Relaxed surfaces of ZnMgO2 (I41/amd)

Miller indices refer to the conventional cell with roughly a = 4.2 Å, c = 8.5 Å. A slab's termination, or an adsorbate's site, needn't be the most stable one. Unless it was free, the lattice is the bulk crystal's, which may come from another functional.

A (001) slab (6 Mg, 12 O and 6 Zn atoms), relaxed in r2SCAN:
24
Lattice="4.2294 0 0 0 4.2294 0 0 0 25.0201" pbc="T T F"
O 0 0 7.148
Zn 2.115 0 7.233
Mg 0 2.115 7.216
O 2.115 2.115 7.207
Zn 0 0 9.31
O 0 2.115 9.292
Mg 2.115 2.115 9.317
O 2.115 0 9.358
Mg 2.115 0 11.449
Zn 0 2.115 11.448
O 2.115 2.115 11.413
O 0 0 11.478
O 2.115 0 13.542
Mg 0 0 13.572
O 0 2.115 13.607
Zn 2.115 2.115 13.572
O 0 0 15.662
Zn 2.115 0 15.71
Mg 0 2.115 15.703
O 2.115 2.115 15.728
Zn 0 0 17.787
O 0 2.115 17.813
Mg 2.115 2.115 17.804
O 2.115 0 17.872

A (100) slab (10 Mg, 20 O and 10 Zn atoms), relaxed in r2SCAN:
40
Lattice="4.2294 0 0 0 8.5069 0 0 0 22.7788" pbc="T T F"
O 2.115 4.263 7.124
O 0 6.371 7.124
Zn 0 0.01 7.178
O 0 2.131 7.152
Zn 2.115 2.117 7.178
Mg 0 4.241 7.196
Mg 2.115 6.393 7.196
O 2.115 8.502 7.152
O 0 0.033 9.287
Mg 2.115 0.005 9.284
Mg 0 2.121 9.284
O 2.115 2.094 9.287
O 0 4.218 9.272
Zn 2.115 4.248 9.255
Zn 0 6.385 9.255
O 2.115 6.415 9.272
Zn 2.115 2.136 11.389
O 0 2.165 11.389
Mg 0 4.259 11.389
O 2.115 4.289 11.389
O 0 6.344 11.389
Mg 2.115 6.374 11.389
Zn 0 8.498 11.389
O 2.115 8.469 11.389
O 0 0.033 13.492
Mg 2.115 0.005 13.494
Mg 0 2.121 13.494
O 2.115 2.094 13.492
O 0 4.218 13.507
Zn 2.115 4.248 13.524
Zn 0 6.385 13.524
O 2.115 6.415 13.507
Zn 0 0.01 15.601
O 0 2.131 15.627
Zn 2.115 2.117 15.601
Mg 0 4.241 15.582
Mg 2.115 6.393 15.582
O 2.115 8.502 15.627
O 2.115 4.263 15.655
O 0 6.371 15.655
